Relaxed structures from a DFT study of an O vacancy in amorphous In-Ga oxide (In:Ga = 3:1)

They can include metastable forms and reference structures, such as a clean host or a free molecule. Learned potentials proposed many of the starting structures, and made any amorphous part.

A periodic cell (Ga18In54O107, charge +2), relaxed in HSE06:
179
Lattice="13.3473 0 0 0 13.3473 0 0 0 13.3473" pbc="T T T"
O 10.37 0.286 0.104
In 10.105 4.572 0.133
O 1.727 11.728 0.065
O 3.666 4.867 0.394
In 7.832 7.11 0.407
Ga 5.535 5.122 0.502
O 7.374 0.515 0.655
O 1.893 1.476 0.737
In 2.553 9.818 0.707
O 4.393 0.577 0.837
In 3.795 2.659 0.823
In 10.332 9.898 0.753
O 5.845 3.35 0.898
In 2.083 6.047 1.262
O 9.302 6.075 1.333
In 13.287 11.21 1.281
In 0.126 2.581 1.443
O 11.569 3.987 1.431
O 0.098 6.934 1.376
O 6.13 6.555 1.512
O 6.287 10.683 1.591
In 2.668 13.054 1.627
O 8.886 8.671 1.73
O 9.34 11.652 1.652
In 7.493 2.298 1.805
Ga 10.373 0.003 2.08
O 1.118 9.613 2.24
O 11.776 10.029 2.245
O 3.399 11.041 2.178
O 11.844 1.352 2.323
O 1.114 4.513 2.394
O 3.269 7.309 2.441
O 9.168 1.241 2.735
O 0.881 12.408 2.659
In 12.527 5.38 2.807
Ga 9.552 7.224 2.785
In 7.965 10.337 2.811
O 3.634 2.962 2.925
O 8.44 3.87 2.965
In 12.908 8.336 2.954
In 10.401 2.855 3.153
O 11.287 7.057 3.186
In 5.33 7.365 3.201
In 5.17 11.43 3.227
O 0.948 1.984 3.356
O 11.405 12.441 3.469
O 3.97 13.278 3.518
O 6.39 1.637 3.588
In 13.08 0.424 3.832
Ga 4.585 1.684 3.765
O 6.498 8.988 3.803
In 1.931 10.875 3.844
Ga 7.594 5.158 3.99
O 7.024 11.788 4.022
O 11.84 3.92 4.129
O 8.305 6.9 4.073
Ga 11.341 10.714 4.093
In 1.99 3.536 4.175
O 5.78 5.538 4.184
O 9.568 10.08 4.212
O 0.394 6.701 4.288
In 2.401 7.172 4.308
O 12.78 9.653 4.652
O 3.877 10.937 4.871
In 7.147 0.282 4.973
O 4.248 7.726 5.115
O 2.026 9.149 5.139
O 2.74 5.272 5.219
O 1.544 12.518 5.2
O 3.93 1.763 5.554
O 10.135 2.237 5.561
In 7.331 8.306 5.602
O 8.051 4.66 5.679
Ga 9.217 11.045 5.737
In 3.593 12.928 5.699
O 12.486 0.796 5.809
Ga 3.924 9.42 5.919
O 8.825 12.81 5.877
In 4.727 5.709 6.026
Ga 8.612 3.034 6.147
In 11.995 3.177 6.078
O 0.727 3.572 6.077
Ga 0.47 9.202 6.15
O 11.014 11.272 6.153
In 0.404 5.75 6.256
O 5.609 12.887 6.3
O 7.218 1.861 6.479
O 11.72 5.378 6.548
In 10.617 0.261 6.562
O 5.715 9.577 6.58
O 8.247 9.939 6.801
O 6.337 6.944 6.861
In 0.407 12.692 6.889
In 5.093 2.29 7.167
O 9.029 7.142 7.205
O 0.455 7.681 7.152
O 0.319 10.602 7.313
O 5.547 4.312 7.463
Ga 10.767 6.572 7.501
In 6.428 11.341 7.455
In 7.708 5.495 7.597
O 3.418 9.431 7.738
O 2.842 12.423 7.779
O 8.762 3.612 7.925
O 3.891 6.465 7.906
O 0.942 0.961 8.149
O 11.296 8.321 8.104
In 11.749 10.59 8.098
O 12.075 2.729 8.245
In 1.13 3.142 8.242
O 0.983 5.194 8.222
O 11.991 12.718 8.195
In 5.176 8.265 8.254
O 9.748 0.945 8.379
O 3.226 2.346 8.456
In 8.96 8.842 8.527
In 7.803 1.636 8.623
Ga 2.634 0.595 8.803
Ga 3.362 10.921 8.846
O 7.605 12.517 8.762
O 5.782 1.396 8.915
Ga 2.343 6.195 8.872
O 10.507 5.587 9.102
In 13.128 8.007 9.213
O 6.992 8.847 9.181
O 5.14 11.333 9.169
In 10.409 3.503 9.281
O 10.014 10.646 9.289
In 5.039 5.242 9.405
In 12.606 0.916 9.488
O 7.148 5.783 9.636
In 9.559 12.632 9.669
O 1.69 7.598 9.802
O 3.055 4.953 10.053
O 12.639 9.936 10.103
O 8.632 2.741 10.339
O 4.758 7.52 10.284
In 6.243 12.675 10.344
O 0.534 2.499 10.379
O 9.507 8.073 10.428
O 2.518 10.407 10.373
O 3.071 0.434 10.535
In 4.47 2.146 10.522
O 5.639 3.807 10.741
Ga 10.476 6.519 10.688
O 11.043 0.452 10.834
In 6.864 7.539 10.781
O 12.293 6.92 10.877
In 10.781 9.621 11.134
O 0.286 13.041 11.06
In 2.943 8.391 11.239
O 8.402 13.319 11.249
O 11.062 3.374 11.408
In 7.588 4.263 11.361
In 0.784 11.033 11.423
O 5.716 0.89 11.549
Ga 12.817 3.139 11.784
In 2.361 4.672 11.94
O 9.381 5.641 11.862
In 1.651 1.121 11.961
In 9.512 1.68 11.968
O 3.134 2.715 12.076
O 9.489 10.664 12.35
O 6.322 11.808 12.346
Ga 11.988 13.305 12.402
O 6.653 5.78 12.468
O 1.93 6.668 12.548
O 7.217 8.585 12.487
O 1.176 9.211 12.481
In 13.24 7.539 12.685
O 12.897 1.559 12.852
O 0.546 4.121 12.86
O 11.44 8.626 12.875
O 4.048 9.096 12.884
O 12.275 11.539 12.887
In 5.864 9.968 13.111
In 8.527 12.325 13.129
Ga 5.809 0.143 13.184
O 8.612 3.145 13.182

A periodic cell (Ga18In54O107, charge +2), relaxed in r2SCAN:
179
Lattice="13.3473 0 0 0 13.3473 0 0 0 13.3473" pbc="T T T"
In 10.134 4.556 0.14
O 10.34 0.301 0.215
O 3.618 4.868 0.339
In 7.823 7.142 0.404
Ga 5.502 5.148 0.469
O 7.312 0.471 0.764
O 4.346 0.586 0.776
In 3.771 2.675 0.847
In 10.306 9.905 0.82
O 1.91 1.56 0.883
O 5.82 3.385 0.901
In 0.165 10.978 1.005
In 2.73 9.171 1.069
In 1.962 5.908 1.228
O 9.278 6.06 1.338
O 0.034 6.889 1.387
In 0.128 2.537 1.535
O 11.56 3.934 1.482
O 6.071 6.599 1.481
O 6.281 10.689 1.563
In 2.645 13.031 1.628
O 9.318 11.65 1.715
In 7.477 2.305 1.817
O 8.857 8.663 1.761
O 3.35 10.94 2.094
O 11.846 10.09 2.212
Ga 10.346 13.32 2.182
O 3.194 7.372 2.302
O 11.844 1.302 2.36
O 1.138 9.474 2.376
O 1.076 4.45 2.463
O 0.823 12.273 2.545
O 9.122 1.206 2.813
Ga 9.501 7.193 2.801
In 7.931 10.346 2.844
In 12.482 5.347 2.858
O 3.639 3.015 2.963
O 8.439 3.853 2.982
In 12.835 8.313 2.988
In 10.387 2.806 3.23
In 5.403 7.355 3.235
In 5.117 11.441 3.177
O 11.226 7.032 3.251
O 0.957 1.901 3.449
O 3.915 13.27 3.497
O 6.346 1.656 3.604
O 11.304 12.467 3.629
Ga 4.543 1.683 3.774
O 6.5 9.019 3.839
In 1.874 10.856 3.843
In 13.098 0.313 3.854
Ga 7.558 5.107 4.001
O 6.959 11.801 4.034
O 8.216 6.877 4.057
Ga 11.346 10.706 4.09
O 11.859 3.869 4.181
O 5.74 5.48 4.168
O 9.569 10.048 4.225
In 1.994 3.464 4.266
O 0.362 6.687 4.284
In 2.372 7.172 4.256
O 12.751 9.637 4.687
O 3.831 10.947 4.856
In 7.128 0.294 4.982
O 4.241 7.72 5.036
O 2.718 5.295 5.21
O 2.015 9.117 5.157
O 1.468 12.52 5.156
O 3.828 1.775 5.555
O 10.103 2.196 5.56
In 7.36 8.295 5.639
O 8.036 4.641 5.689
In 3.526 12.926 5.735
O 12.471 0.808 5.828
Ga 9.224 11.031 5.75
Ga 3.911 9.409 5.887
O 8.762 12.775 5.95
In 4.7 5.674 6.029
In 12.025 3.08 6.118
O 0.756 3.568 6.117
Ga 8.594 3.007 6.165
Ga 0.463 9.19 6.176
O 11.005 11.26 6.199
In 0.378 5.728 6.256
O 5.542 12.932 6.347
O 7.184 1.849 6.5
O 11.688 5.362 6.546
In 10.607 0.218 6.59
O 5.697 9.581 6.561
O 8.235 9.951 6.828
O 6.308 6.918 6.855
In 0.431 12.701 6.939
In 5.013 2.22 7.21
O 9.007 7.151 7.172
O 0.432 7.664 7.171
O 0.341 10.582 7.345
O 5.491 4.272 7.487
Ga 10.751 6.568 7.492
In 6.441 11.353 7.466
In 7.702 5.475 7.606
O 3.362 9.361 7.698
O 2.678 12.379 7.835
O 8.753 3.594 7.937
O 3.865 6.48 7.891
O 0.948 1.053 8.074
O 11.255 8.326 8.124
In 11.765 10.611 8.137
O 0.935 5.219 8.245
In 5.181 8.28 8.241
O 12.011 12.724 8.206
O 12 2.719 8.258
In 1.235 3.168 8.3
O 9.738 0.892 8.427
In 8.994 8.851 8.537
O 3.206 2.247 8.619
In 7.8 1.604 8.652
Ga 2.312 6.224 8.846
Ga 3.276 10.848 8.799
O 7.505 12.536 8.881
O 5.781 1.402 8.953
Ga 2.413 0.44 9.09
O 10.483 5.62 9.123
O 5.056 11.258 9.106
In 13.111 7.991 9.219
O 7.005 8.859 9.156
In 10.4 3.528 9.316
O 10.02 10.649 9.336
In 5.033 5.282 9.415
In 12.631 0.957 9.481
O 7.173 5.768 9.642
O 1.683 7.604 9.837
In 9.495 12.614 9.756
O 3.019 4.962 10.03
O 12.68 9.925 10.133
O 0.523 2.6 10.332
O 4.814 7.483 10.267
In 5.877 12.792 10.274
O 8.643 2.767 10.36
O 2.556 10.283 10.398
In 4.455 2.2 10.534
O 9.467 8.094 10.483
O 0.847 13.07 10.462
O 3.464 0.25 10.58
Ga 10.464 6.545 10.719
O 5.567 3.897 10.834
In 6.963 7.556 10.772
O 11.14 0.401 10.881
O 12.28 6.96 10.914
In 3.045 8.319 11.22
In 10.798 9.67 11.174
In 0.869 11.108 11.347
O 8.47 0.026 11.361
In 7.56 4.252 11.396
O 11.09 3.339 11.532
O 5.899 1.094 11.572
Ga 12.887 3.071 11.82
In 2.309 4.619 11.892
O 9.375 5.639 11.878
In 9.529 1.715 11.997
In 1.828 0.804 12.133
O 3.052 2.626 12.073
O 6.205 11.884 12.268
O 9.503 10.71 12.407
O 6.652 5.819 12.469
O 7.221 8.644 12.485
O 1.916 6.77 12.551
Ga 11.872 13.328 12.553
In 13.237 7.627 12.719
O 12.396 11.582 12.669
O 13.03 1.425 12.796
O 0.536 4.159 12.913
O 11.412 8.649 12.917
O 4.078 8.982 12.902
O 1.061 9.468 12.92
In 5.823 10.035 13.05
Ga 5.8 0.222 13.144
O 1.723 12.221 13.141
O 8.585 3.148 13.232
In 8.472 12.337 13.183

A periodic cell (Ga18In54O107, charge +2), relaxed in HSE06:
179
Lattice="13.3473 0 0 0 13.3473 0 0 0 13.3473" pbc="T T T"
O 10.385 0.274 0.118
In 10.116 4.553 0.119
O 3.62 4.878 0.382
In 7.823 7.105 0.398
Ga 5.502 5.135 0.515
O 7.343 0.496 0.683
In 10.336 9.923 0.789
O 4.373 0.572 0.859
O 1.901 1.559 0.88
In 3.766 2.661 0.86
O 5.808 3.369 0.934
In 2.71 9.195 1.078
In 0.147 11.002 1.077
In 1.97 5.945 1.231
O 9.271 6.044 1.334
O 11.555 3.954 1.449
O 0.054 6.909 1.395
In 0.098 2.528 1.518
O 6.065 6.615 1.487
O 6.221 10.53 1.622
In 2.635 13.026 1.619
O 8.883 8.663 1.741
O 9.321 11.647 1.676
In 7.466 2.28 1.823
O 3.334 10.951 2.099
Ga 10.372 13.332 2.096
O 11.838 10.046 2.224
O 3.183 7.402 2.313
O 11.837 1.317 2.352
O 1.066 4.465 2.426
O 1.137 9.495 2.414
O 0.841 12.29 2.593
O 9.152 1.225 2.723
In 12.48 5.35 2.825
Ga 9.521 7.199 2.778
In 7.943 10.331 2.832
O 3.623 2.975 2.98
O 8.421 3.835 2.978
In 12.851 8.308 3.014
In 10.379 2.817 3.186
O 11.248 7.024 3.216
In 5.106 11.438 3.165
In 5.43 7.376 3.25
O 0.903 1.951 3.452
O 3.906 13.25 3.51
O 6.352 1.613 3.604
O 11.331 12.458 3.558
In 13.082 0.333 3.835
Ga 4.549 1.655 3.782
O 6.575 8.973 3.881
In 1.896 10.868 3.865
O 6.956 11.821 3.94
Ga 7.586 5.112 4.005
Ga 11.346 10.704 4.04
O 8.287 6.853 4.072
In 1.968 3.509 4.219
O 11.81 3.902 4.154
O 5.771 5.513 4.175
O 9.579 10.071 4.216
O 0.385 6.682 4.295
In 2.382 7.193 4.265
O 12.723 9.629 4.706
O 3.853 10.918 4.845
In 7.113 0.253 4.989
O 4.241 7.732 5.04
O 2.744 5.297 5.176
O 2.015 9.129 5.189
O 1.505 12.511 5.195
O 3.917 1.712 5.584
O 10.111 2.211 5.554
O 8.027 4.627 5.696
In 7.407 8.266 5.658
In 3.574 12.894 5.722
O 12.466 0.795 5.812
Ga 9.247 11.025 5.754
Ga 3.921 9.413 5.918
O 8.794 12.777 5.866
In 4.71 5.69 6.018
In 11.998 3.127 6.083
O 0.726 3.591 6.103
Ga 8.601 3.003 6.169
Ga 0.451 9.209 6.184
O 11.008 11.287 6.226
In 0.375 5.757 6.269
O 5.588 12.839 6.322
O 7.198 1.84 6.501
In 10.597 0.229 6.559
O 11.699 5.381 6.557
O 5.711 9.556 6.581
O 8.262 9.929 6.816
O 6.323 6.913 6.853
In 0.389 12.711 6.908
In 5.079 2.26 7.199
O 9.012 7.143 7.196
O 0.422 7.685 7.186
O 0.328 10.613 7.345
O 5.518 4.295 7.466
Ga 10.758 6.578 7.511
In 6.424 11.307 7.489
In 7.703 5.476 7.603
O 3.418 9.421 7.747
O 2.805 12.407 7.809
O 8.764 3.606 7.939
O 3.886 6.471 7.897
O 0.939 0.994 8.131
O 11.265 8.332 8.131
In 11.768 10.622 8.149
O 12.022 2.737 8.233
O 0.985 5.222 8.23
In 5.191 8.256 8.244
O 11.995 12.742 8.219
In 1.119 3.167 8.284
O 9.713 0.912 8.37
O 3.231 2.339 8.508
In 9.005 8.861 8.538
In 7.8 1.649 8.653
Ga 2.595 0.591 8.84
O 7.592 12.461 8.801
O 5.786 1.373 8.948
Ga 2.341 6.228 8.867
Ga 3.339 10.9 8.87
O 10.506 5.617 9.13
O 7.018 8.848 9.147
In 13.12 8.007 9.237
O 5.114 11.308 9.201
In 10.414 3.536 9.318
O 10.038 10.658 9.34
In 5.045 5.233 9.408
In 12.6 0.954 9.497
O 7.151 5.762 9.641
In 9.546 12.64 9.695
O 1.699 7.622 9.828
O 3.062 5.009 10.073
O 12.67 9.918 10.155
O 0.49 2.579 10.32
O 4.814 7.51 10.269
O 8.649 2.756 10.356
O 2.514 10.334 10.42
In 6.212 12.685 10.351
O 9.484 8.088 10.459
O 3.064 0.381 10.554
In 4.421 2.13 10.555
O 5.615 3.789 10.748
Ga 10.479 6.545 10.724
In 6.953 7.545 10.748
O 11.026 0.485 10.851
O 12.296 6.963 10.915
O 0.241 13.047 10.974
In 3.048 8.342 11.215
In 10.785 9.652 11.175
O 8.388 13.341 11.269
In 7.563 4.235 11.397
In 0.823 11.073 11.441
O 11.087 3.391 11.475
O 5.699 0.895 11.57
Ga 12.873 3.139 11.802
In 2.351 4.65 11.921
O 9.369 5.656 11.876
In 9.535 1.685 11.985
In 1.702 0.861 12.143
O 3.073 2.66 12.107
O 9.464 10.663 12.384
O 6.302 11.807 12.364
Ga 12.007 13.295 12.395
O 6.639 5.756 12.492
O 7.202 8.574 12.475
O 1.933 6.811 12.566
In 13.232 7.629 12.733
O 0.54 4.246 12.837
O 12.271 11.517 12.841
O 12.958 1.548 12.857
O 11.389 8.611 12.902
O 4.039 9.038 12.894
O 1.032 9.473 12.965
In 5.841 9.96 13.085
In 8.528 12.342 13.14
Ga 5.782 0.138 13.197
O 8.595 3.139 13.188
O 1.68 12.232 13.191

A periodic cell (Ga18In54O107, charge +2), relaxed in r2SCAN:
179
Lattice="13.3473 0 0 0 13.3473 0 0 0 13.3473" pbc="T T T"
In 5.909 9.817 0.033
In 10.219 4.432 0.051
O 1.271 9.494 0.103
In 8.523 12.15 0.108
O 9.988 0.539 0.211
In 8.112 7.061 0.246
O 11.974 11.964 0.209
O 3.745 4.952 0.301
Ga 5.64 5.208 0.499
O 7.321 0.603 0.597
O 4.295 0.765 0.777
In 10.632 10.065 0.841
O 1.903 1.807 0.875
In 3.818 2.836 0.856
In 0.351 11.175 0.873
O 5.87 3.437 0.962
In 1.988 5.839 1.245
O 9.619 6.098 1.236
O 6.986 11.113 1.159
In 3.014 9.072 1.336
O 3.494 11.376 1.322
O 11.613 3.901 1.5
O 6.495 6.481 1.526
O 0.122 6.885 1.486
In 0.07 2.558 1.63
O 9.079 8.728 1.716
In 2.56 13.338 1.831
In 7.491 2.375 1.89
O 9.581 11.672 1.906
O 5.06 9.309 1.997
O 3.354 7.061 2.262
O 12.142 10.046 2.255
Ga 10.4 13.319 2.335
O 11.845 1.253 2.45
O 1.062 4.383 2.492
Ga 9.713 7.249 2.701
In 5.103 11.44 2.744
O 0.957 12.164 2.669
In 12.513 5.38 2.896
In 8.086 10.319 2.9
O 9.1 1.167 2.951
O 3.684 3.087 3.003
O 8.574 3.872 2.95
O 1.712 9.061 2.987
In 5.596 7.498 3.059
In 13.041 8.334 3.155
In 10.427 2.795 3.277
O 4.013 0.025 3.442
O 1.122 1.745 3.421
O 11.376 7.091 3.355
O 6.425 1.736 3.64
O 6.867 11.841 3.748
Ga 4.625 1.772 3.798
O 11.36 12.506 3.861
In 13.17 0.278 3.972
Ga 7.695 5.123 3.968
O 8.549 6.776 4.031
O 6.863 8.969 4.006
Ga 11.522 10.695 3.995
O 5.92 5.573 4.124
O 11.993 3.786 4.169
In 2.464 7.279 4.195
In 2.017 3.47 4.264
O 9.773 10.012 4.267
In 1.554 10.711 4.269
O 0.477 6.646 4.377
O 3.836 10.95 4.436
O 12.991 9.875 4.715
In 7.258 0.223 4.835
O 4.425 7.733 4.83
O 2.773 5.34 5.216
O 1.598 12.568 5.304
Ga 4.265 9.471 5.426
O 3.965 1.752 5.584
O 10.214 2.158 5.61
In 7.757 8.042 5.601
O 2.379 9.121 5.594
In 3.71 12.869 5.572
O 8.141 4.594 5.682
Ga 9.387 10.911 5.824
In 4.784 5.731 5.913
O 8.827 12.661 5.877
O 12.593 0.799 5.971
O 0.865 3.493 6.133
Ga 8.693 2.966 6.186
In 12.106 3.084 6.159
O 5.687 12.87 6.238
In 0.551 5.714 6.283
O 11.069 11.239 6.436
O 7.31 1.763 6.48
O 11.836 5.305 6.549
In 10.705 0.091 6.58
O 5.502 9.748 6.692
O 6.382 6.956 6.809
O 8.249 9.87 6.808
In 0.579 12.645 7.093
In 5.196 2.226 7.183
O 9.069 7.074 7.151
Ga 1.7 9.139 7.287
O 5.593 4.305 7.415
In 6.584 11.388 7.437
Ga 10.817 6.454 7.484
O 0.931 7.488 7.533
O 0.604 10.56 7.546
In 7.692 5.404 7.587
O 3.881 6.518 7.806
O 2.944 12.404 7.866
O 8.799 3.513 7.992
O 11.38 8.141 8.069
In 5.202 8.277 8.181
O 3.285 9.348 8.233
In 11.949 10.448 8.199
O 1.031 0.957 8.342
In 1.282 3.098 8.33
O 0.938 5.095 8.314
O 12.203 12.612 8.331
O 12.121 2.789 8.358
O 9.964 0.847 8.489
In 9.041 8.797 8.544
In 7.928 1.488 8.594
O 3.349 2.29 8.58
Ga 2.271 6.301 8.751
O 7.735 12.584 8.787
Ga 2.742 0.548 8.937
O 5.859 1.32 8.96
Ga 3.51 10.993 9.024
O 10.482 5.551 9.129
O 7.033 8.85 9.126
O 5.299 11.36 9.17
In 5.031 5.298 9.335
O 10.05 10.571 9.308
In 12.459 0.991 9.445
In 10.41 3.471 9.437
In 13.052 7.767 9.403
O 7.199 5.792 9.592
In 9.668 12.533 9.843
O 3.047 4.99 9.92
O 1.681 7.519 10.009
O 12.581 9.681 10.08
O 4.833 7.462 10.226
O 8.618 2.608 10.448
In 6.287 12.697 10.39
O 9.505 8.011 10.471
In 4.573 2.157 10.565
O 0.539 2.282 10.56
O 2.818 10.502 10.647
O 3.159 0.309 10.699
O 5.652 3.873 10.689
Ga 10.497 6.453 10.749
In 6.924 7.576 10.761
O 11.264 0.163 10.94
O 12.29 6.78 11.101
In 3.106 8.378 11.164
In 10.796 9.59 11.167
In 7.59 4.352 11.292
O 8.263 12.898 11.401
O 11.197 3.664 11.483
O 6.052 1.084 11.617
In 2.47 4.815 11.844
Ga 12.904 3.215 11.881
O 9.3 5.665 11.904
O 3.191 2.778 12.032
In 1.721 1.205 12.163
In 8.493 1.488 12.254
O 5.4 11.859 12.308
O 6.625 5.877 12.383
In 3.262 11.451 12.422
O 7.294 8.609 12.49
O 9.607 10.676 12.461
O 2.021 6.867 12.621
Ga 11.625 0.211 12.762
O 0.7 4.283 12.82
In 0.038 7.721 12.85
O 4.007 9.296 12.773
O 11.616 8.754 12.911
O 12.868 1.613 12.962
O 1.657 12.614 13.074
Ga 5.688 0.187 13.194
O 8.451 3.299 13.257

A periodic cell (Ga18In54O107, charge +2), relaxed in HSE06:
179
Lattice="13.3473 0 0 0 13.3473 0 0 0 13.3473" pbc="T T T"
In 10.21 4.433 0.035
O 1.285 9.502 0.125
In 5.911 9.796 0.056
O 12.008 11.933 0.128
In 8.536 12.136 0.1
O 10.01 0.51 0.195
O 3.729 4.931 0.326
In 8.072 7.024 0.252
Ga 5.625 5.191 0.52
O 7.334 0.599 0.577
O 4.324 0.762 0.806
In 10.628 10.042 0.827
O 1.912 1.782 0.886
In 3.819 2.818 0.879
In 0.357 11.185 0.866
O 5.862 3.428 0.998
O 7.03 11.074 1.134
In 1.99 5.862 1.239
O 9.582 6.088 1.231
O 3.513 11.36 1.339
In 3.014 9.079 1.363
O 11.607 3.918 1.482
O 6.443 6.505 1.518
O 0.131 6.897 1.483
In 0.071 2.554 1.612
O 9.095 8.728 1.726
In 2.585 13.309 1.81
In 7.481 2.356 1.908
O 9.608 11.676 1.888
O 5.06 9.311 2.019
O 12.15 10.039 2.218
O 3.33 7.078 2.266
Ga 10.407 13.343 2.298
O 11.851 1.277 2.437
O 1.054 4.402 2.464
Ga 9.706 7.24 2.695
O 0.965 12.178 2.657
In 5.083 11.411 2.786
O 9.129 1.214 2.882
In 12.51 5.384 2.872
In 8.102 10.326 2.891
O 3.68 3.057 3.027
O 8.541 3.867 2.967
O 1.706 9.073 3.002
In 5.61 7.516 3.084
In 10.421 2.824 3.243
In 13.042 8.339 3.155
O 11.387 7.093 3.306
O 1.07 1.805 3.435
O 3.987 0.004 3.459
O 6.418 1.678 3.645
O 6.86 11.839 3.706
Ga 4.618 1.74 3.816
O 11.383 12.521 3.812
Ga 11.519 10.716 3.918
In 13.163 0.306 3.957
Ga 7.702 5.129 3.996
O 6.912 8.952 3.999
O 5.934 5.609 4.145
O 8.581 6.766 4.056
In 1.999 3.516 4.222
O 11.929 3.84 4.17
In 2.46 7.286 4.194
O 9.787 10.055 4.261
In 1.536 10.719 4.274
O 0.482 6.653 4.38
O 3.819 10.938 4.471
O 12.967 9.9 4.679
O 4.411 7.749 4.83
In 7.198 0.177 4.876
O 2.786 5.347 5.202
O 1.599 12.562 5.313
Ga 4.226 9.466 5.475
O 4.016 1.698 5.617
O 10.201 2.18 5.626
In 7.765 8.041 5.612
O 2.348 9.112 5.599
In 3.707 12.852 5.594
O 8.116 4.583 5.708
Ga 9.404 10.93 5.826
O 8.837 12.677 5.823
In 4.785 5.757 5.918
O 12.572 0.799 5.955
In 12.074 3.117 6.147
O 0.833 3.52 6.082
Ga 8.671 2.957 6.209
O 5.687 12.773 6.235
In 0.539 5.745 6.288
O 7.29 1.755 6.496
O 11.047 11.297 6.498
In 10.682 0.127 6.568
O 11.848 5.323 6.58
O 5.513 9.716 6.697
O 6.39 6.961 6.812
O 8.271 9.873 6.802
In 0.56 12.659 7.077
In 5.202 2.269 7.201
O 9.07 7.075 7.168
Ga 1.68 9.146 7.295
O 5.575 4.332 7.415
Ga 10.816 6.464 7.511
O 0.585 10.569 7.53
In 6.576 11.345 7.475
In 7.689 5.415 7.597
O 0.915 7.494 7.554
O 3.892 6.532 7.823
O 2.945 12.41 7.885
O 8.773 3.511 8.011
O 11.376 8.147 8.093
In 1.335 3.091 8.186
In 5.207 8.274 8.193
O 3.287 9.374 8.196
In 11.951 10.496 8.226
O 1.046 0.999 8.284
O 12.077 2.781 8.346
O 1.026 5.072 8.267
O 12.255 12.634 8.366
O 9.92 0.818 8.46
In 9.059 8.811 8.544
In 7.908 1.478 8.607
O 3.353 2.314 8.553
Ga 2.284 6.319 8.774
O 7.713 12.567 8.803
Ga 2.74 0.573 8.918
O 5.849 1.33 8.95
Ga 3.504 10.994 9.036
O 10.475 5.544 9.138
O 7.051 8.846 9.115
O 5.295 11.346 9.193
In 5.036 5.301 9.347
O 10.052 10.586 9.323
In 12.486 1.015 9.442
In 10.397 3.472 9.442
In 13.055 7.808 9.419
O 7.187 5.797 9.6
In 9.66 12.545 9.836
O 3.074 5.065 9.98
O 1.69 7.565 9.998
O 12.573 9.708 10.083
O 4.853 7.487 10.231
In 6.292 12.667 10.41
O 8.618 2.592 10.457
O 9.517 8.02 10.465
In 4.581 2.14 10.573
O 0.537 2.218 10.587
O 5.67 3.845 10.648
O 3.151 0.347 10.672
Ga 10.501 6.459 10.747
In 6.941 7.583 10.747
O 2.848 10.475 10.663
O 11.246 0.201 10.915
O 12.291 6.805 11.089
In 3.124 8.352 11.186
In 10.8 9.594 11.168
In 7.588 4.334 11.294
O 8.271 12.895 11.405
O 11.201 3.652 11.479
O 6.029 1.041 11.605
Ga 12.898 3.174 11.876
In 2.464 4.779 11.865
O 9.303 5.656 11.89
O 3.212 2.765 12.049
In 1.738 1.197 12.166
In 8.528 1.476 12.263
O 5.394 11.839 12.328
O 6.623 5.827 12.403
In 3.273 11.405 12.441
O 7.263 8.563 12.499
O 9.606 10.654 12.463
O 2.005 6.851 12.615
Ga 11.639 0.192 12.73
O 0.698 4.243 12.801
O 4.011 9.271 12.801
In 0.046 7.734 12.859
O 11.632 8.757 12.897
O 12.868 1.593 12.977
O 1.705 12.605 13.07
Ga 5.696 0.172 13.199
O 8.459 3.287 13.244
